Relaxed surfaces of SrMnSi2 (Cmcm)

Miller indices refer to the conventional cell with roughly a = 4.4 Å, b = 18.0 Å, c = 4.2 Å. A slab's termination, or an adsorbate's site, needn't be the most stable one. Unless it was free, the lattice is the bulk crystal's, which may come from another functional.

A (150) slab (16 Mn, 32 Si and 16 Sr atoms), relaxed in r2SCAN:
64
Lattice="4.235 0 0 0 28.0947 0 0 0 24.9965" pbc="T T F"
Si 1.059 1.663 7.82
Si 1.059 15.71 7.82
Mn 3.176 7.716 8.012
Mn 3.176 21.763 8.012
Sr 3.176 4.133 8.167
Si 3.176 10.126 8.207
Sr 1.059 12.466 8.243
Sr 3.176 18.18 8.167
Si 3.176 24.173 8.207
Sr 1.059 26.513 8.243
Si 3.176 0.883 8.772
Si 1.059 6.641 8.756
Si 3.176 14.931 8.772
Si 1.059 20.688 8.756
Mn 1.059 9.231 9.157
Mn 1.059 23.279 9.157
Si 1.059 5.087 10.54
Si 1.059 19.134 10.54
Mn 3.176 10.913 10.567
Mn 3.176 24.96 10.567
Si 3.176 13.462 10.716
Si 3.176 27.51 10.716
Sr 1.059 1.893 11.052
Sr 1.059 15.941 11.052
Sr 3.176 7.593 11.196
Sr 3.176 21.64 11.196
Si 3.176 4.365 11.461
Si 3.176 18.412 11.461
Si 1.059 10.054 11.644
Si 1.059 24.101 11.644
Mn 1.059 12.625 11.818
Mn 1.059 26.673 11.818
Mn 3.176 0.306 13.178
Mn 3.176 14.353 13.178
Si 3.176 2.878 13.353
Si 3.176 16.925 13.353
Si 1.059 8.567 13.536
Si 1.059 22.614 13.536
Sr 1.059 5.339 13.8
Sr 1.059 19.386 13.8
Sr 3.176 11.038 13.944
Sr 3.176 25.086 13.944
Si 1.059 13.517 14.281
Si 1.059 27.564 14.281
Mn 1.059 2.019 14.43
Mn 1.059 16.066 14.43
Si 3.176 7.845 14.456
Si 3.176 21.892 14.456
Mn 3.176 3.7 15.839
Mn 3.176 17.748 15.839
Si 3.176 6.291 16.24
Si 1.059 12.048 16.224
Si 3.176 20.338 16.24
Si 1.059 26.095 16.224
Sr 3.176 0.465 16.753
Si 1.059 2.806 16.789
Sr 1.059 8.799 16.829
Sr 3.176 14.513 16.753
Si 1.059 16.853 16.789
Sr 1.059 22.846 16.829
Mn 1.059 5.216 16.985
Mn 1.059 19.263 16.985
Si 3.176 11.269 17.176
Si 3.176 25.316 17.176

A (010) slab (8 Mn, 16 Si and 8 Sr atoms, net moment 0.5 μB), relaxed in r2SCAN with the first 16 atoms held:
32
Lattice="6.0947 0 0 0.2092 6.0911 0 0 0 32.9799" pbc="T T F"
Si 2.312 0.761 12.484
Si 5.464 3.807 12.484
Mn 0.84 2.284 13.856
Mn 3.888 2.284 13.859
Mn 0.945 5.33 13.859
Mn 3.992 5.33 13.856
Si 5.359 0.761 15.23
Si 2.416 3.807 15.23
Sr 2.312 0.761 16.49
Sr 5.464 3.807 16.49
Si 5.359 0.761 17.666
Si 2.416 3.807 17.666
Si 3.888 2.284 18.839
Si 0.945 5.33 18.839
Sr 0.84 2.284 20.015
Sr 3.992 5.33 20.015
Sr 3.888 2.284 7.738
Si 0.84 2.284 8.808
Si 3.992 5.33 8.808
Si 2.283 0.733 10.049
Si 5.493 3.835 10.049
Sr 5.356 0.765 11.204
Sr 2.419 3.804 11.204
Si 3.888 2.284 21.213
Si 0.945 5.33 21.246
Mn 2.34 0.789 22.626
Mn 5.334 0.787 22.634
Mn 2.441 3.781 22.634
Mn 5.435 3.779 22.626
Si 0.84 2.284 23.88
Si 3.992 5.33 23.88
Sr 0.945 5.33 25.105

A (130) slab (16 Mn, 32 Si and 16 Sr atoms), relaxed in r2SCAN:
64
Lattice="4.235 0 0 0 21.9533 0 0 0 30.838" pbc="T T F"
Sr 1.059 20.387 7.823
Si 1.059 1.707 7.956
Si 3.176 0.713 8.638
Sr 3.176 4.005 8.925
Mn 3.176 7.542 9.598
Mn 3.176 18.428 9.631
Si 1.059 6.311 10.081
Si 1.059 17.357 10.198
Si 3.176 20.85 10.246
Si 3.176 9.842 10.364
Sr 1.059 12.094 10.99
Mn 1.059 8.748 11.061
Mn 1.059 19.745 11.095
Sr 1.059 1.183 11.167
Si 1.059 15.343 11.415
Si 1.059 4.378 11.466
Si 3.176 14.36 12.082
Si 3.176 3.442 12.182
Sr 3.176 6.662 12.631
Sr 3.176 17.588 12.677
Mn 3.176 10.063 12.845
Mn 3.176 21.048 12.821
Si 3.176 1.522 13.694
Si 1.059 8.981 13.674
Si 3.176 12.494 13.659
Si 1.059 19.967 13.66
Mn 1.059 11.412 14.537
Mn 1.059 0.43 14.551
Sr 1.059 14.796 14.649
Sr 1.059 3.844 14.67
Si 1.059 7.042 15.074
Si 1.059 18.009 15.08
Si 3.176 6.094 15.759
Si 3.176 17.061 15.765
Sr 3.176 9.306 16.189
Sr 3.176 20.258 16.169
Mn 3.176 1.72 16.287
Mn 3.176 12.691 16.302
Si 1.059 0.627 17.144
Si 3.176 4.136 17.178
Si 1.059 11.608 17.18
Si 3.176 15.122 17.164
Mn 1.059 3.054 18.018
Mn 1.059 14.039 17.994
Sr 1.059 6.514 18.162
Sr 1.059 17.441 18.208
Si 1.059 20.66 18.656
Si 1.059 9.742 18.757
Si 3.176 8.759 19.424
Si 3.176 19.725 19.372
Sr 3.176 0.967 19.672
Mn 3.176 4.358 19.744
Sr 3.176 12.009 19.849
Mn 3.176 15.354 19.778
Si 1.059 14.26 20.475
Si 1.059 3.252 20.592
Si 3.176 6.746 20.641
Si 3.176 17.792 20.757
Mn 1.059 5.674 21.208
Mn 1.059 16.561 21.241
Sr 1.059 20.098 21.913
Si 1.059 1.436 22.201
Si 3.176 0.443 22.883
Sr 3.176 3.716 23.015

A (061) slab (20 Mn, 40 Si and 20 Sr atoms), relaxed in r2SCAN:
80
Lattice="4.383 0 0 0 30.8987 0 0 0 26.2455" pbc="T T F"
Sr 0 6.564 7.788
Si 2.191 8.999 7.835
Sr 2.191 22.013 7.788
Si 0 24.448 7.835
Mn 2.191 11.429 7.872
Mn 0 26.879 7.872
Si 2.191 4.14 8.221
Si 0 19.59 8.221
Si 2.191 1.815 8.412
Sr 2.191 14.906 8.43
Si 0 17.264 8.412
Sr 0 30.356 8.43
Si 0 12.467 8.726
Si 2.191 27.916 8.726
Mn 0 9.845 8.85
Mn 2.191 25.294 8.85
Mn 2.191 8.106 10.135
Mn 0 23.555 10.135
Si 2.191 5.582 10.193
Si 0 21.032 10.193
Sr 0 3.18 10.371
Sr 2.191 18.63 10.371
Si 2.191 0.785 10.562
Si 0 16.234 10.562
Si 0 13.81 10.72
Si 2.191 29.259 10.72
Sr 2.191 11.354 11.052
Sr 0 26.803 11.052
Mn 0 6.418 11.304
Si 0 8.933 11.281
Mn 2.191 21.868 11.304
Si 2.191 24.382 11.281
Mn 2.191 4.662 12.532
Mn 0 20.111 12.532
Si 2.191 2.122 12.604
Si 0 17.571 12.604
Sr 2.191 15.131 12.747
Sr 0 30.58 12.747
Si 0 12.745 12.97
Si 2.191 28.194 12.97
Si 0 10.296 13.276
Si 2.191 25.745 13.276
Sr 2.191 7.91 13.498
Sr 0 23.36 13.498
Si 0 5.47 13.641
Si 2.191 20.919 13.641
Mn 0 2.929 13.713
Mn 2.191 18.379 13.713
Mn 2.191 1.173 14.942
Mn 0 16.623 14.942
Si 0 14.108 14.964
Si 2.191 29.558 14.964
Sr 2.191 11.687 15.193
Sr 0 27.136 15.193
Si 0 9.231 15.525
Si 2.191 24.68 15.525
Si 0 6.807 15.684
Si 2.191 22.256 15.684
Sr 2.191 4.411 15.874
Sr 0 19.86 15.874
Si 0 2.009 16.053
Mn 2.191 14.935 16.111
Si 2.191 17.459 16.053
Mn 0 30.384 16.111
Mn 0 13.196 17.395
Mn 2.191 28.645 17.395
Si 0 10.574 17.519
Si 2.191 26.023 17.519
Si 0 5.777 17.833
Sr 2.191 8.134 17.815
Si 2.191 21.226 17.833
Sr 0 23.584 17.815
Si 0 3.451 18.024
Si 2.191 18.9 18.024
Mn 2.191 11.612 18.373
Si 2.191 14.042 18.41
Mn 0 27.061 18.373
Si 0 29.492 18.41
Sr 2.191 1.028 18.457
Sr 0 16.477 18.457
